Relaxed crystal structures

InAlN2 (I-42d), relaxed in HSE06:
{"group": "I-42d", "cell": {"a": 4.693, "c": 9.18}, "sites": [["In", "4a", 0, 0, 0], ["Al", "4b", 0, 0, 0.5], ["N", "8d", 0.2969, 0.25, 0.125]]}

ZnAl3ZrN5 (R3m), relaxed in HSE06:
{"group": "R3m", "cell": {"a": 3.178, "c": 38.172}, "sites": [["N", "3a", 0, 0, 0], ["Al", "3a", 0, 0, 0.6807], ["N", "3a", 0, 0, 0.7306], ["Al", "3a", 0, 0, 0.0783], ["N", "3a", 0, 0, 0.1281], ["Al", "3a", 0, 0, 0.8091], ["N", "3a", 0, 0, 0.8586], ["Zr", "3a", 0, 0, 0.2188], ["N", "3a", 0, 0, 0.5875], ["Zn", "3a", 0, 0, 0.9488]]}

MgAl3TiN5 (R3m), relaxed in HSE06:
{"group": "R3m", "cell": {"a": 3.054, "c": 37.808}, "sites": [["N", "3a", 0, 0, 0], ["Al", "3a", 0, 0, 0.3523], ["N", "3a", 0, 0, 0.4016], ["Al", "3a", 0, 0, 0.0855], ["N", "3a", 0, 0, 0.1349], ["Al", "3a", 0, 0, 0.4853], ["N", "3a", 0, 0, 0.5346], ["Ti", "3a", 0, 0, 0.8939], ["N", "3a", 0, 0, 0.2596], ["Mg", "3a", 0, 0, 0.6245]]}

CuAl3TaN5 (R3m), relaxed in HSE06:
{"group": "R3m", "cell": {"a": 3.124, "c": 39.64}, "sites": [["N", "3a", 0, 0, 0], ["Al", "3a", 0, 0, 0.346], ["N", "3a", 0, 0, 0.3947], ["Al", "3a", 0, 0, 0.0748], ["N", "3a", 0, 0, 0.1234], ["Al", "3a", 0, 0, 0.4701], ["N", "3a", 0, 0, 0.5187], ["Ta", "3a", 0, 0, 0.2134], ["N", "3a", 0, 0, 0.9052], ["Cu", "3a", 0, 0, 0.9525]]}

ZnAl3TiN5 (R3m), relaxed in HSE06:
{"group": "R3m", "cell": {"a": 3.085, "c": 38.04}, "sites": [["N", "3a", 0, 0, 0], ["Al", "3a", 0, 0, 0.6818], ["N", "3a", 0, 0, 0.7318], ["Al", "3a", 0, 0, 0.0807], ["N", "3a", 0, 0, 0.1306], ["Al", "3a", 0, 0, 0.8128], ["N", "3a", 0, 0, 0.8626], ["Ti", "3a", 0, 0, 0.2206], ["N", "3a", 0, 0, 0.5863], ["Zn", "3a", 0, 0, 0.9488]]}

ZnAl3TiN5 (P3m1), relaxed in HSE06:
{"group": "P3m1", "cell": {"a": 3.073, "c": 12.775}, "sites": [["N", "1a", 0, 0, 0], ["Al", "1b", "1/3", "2/3", 0.0467], ["N", "1b", "1/3", "2/3", 0.1955], ["Al", "1c", "2/3", "1/3", 0.2442], ["N", "1c", "2/3", "1/3", 0.3929], ["Al", "1a", 0, 0, 0.4414], ["N", "1a", 0, 0, 0.5893], ["Ti", "1b", "1/3", "2/3", 0.6645], ["N", "1c", "2/3", "1/3", 0.7597], ["Zn", "1a", 0, 0, 0.8485]]}

ZnAl2TiN4 (R3m), relaxed in HSE06:
{"group": "R3m", "cell": {"a": 3.069, "c": 30.772}, "sites": [["N", "3a", 0, 0, 0], ["Al", "3a", 0, 0, 0.3527], ["N", "3a", 0, 0, 0.4145], ["Al", "3a", 0, 0, 0.7679], ["N", "3a", 0, 0, 0.8294], ["Ti", "3a", 0, 0, 0.1939], ["N", "3a", 0, 0, 0.5669], ["Zn", "3a", 0, 0, 0.937]]}

MgAl3TiN5 (P3m1), relaxed in HSE06:
{"group": "P3m1", "cell": {"a": 3.076, "c": 12.875}, "sites": [["N", "1a", 0, 0, 0], ["Al", "1b", "1/3", "2/3", 0.0472], ["N", "1b", "1/3", "2/3", 0.1957], ["Al", "1c", "2/3", "1/3", 0.2429], ["N", "1c", "2/3", "1/3", 0.3914], ["Al", "1a", 0, 0, 0.4384], ["N", "1a", 0, 0, 0.5861], ["Ti", "1b", "1/3", "2/3", 0.6592], ["N", "1c", "2/3", "1/3", 0.7569], ["Mg", "1a", 0, 0, 0.8446]]}
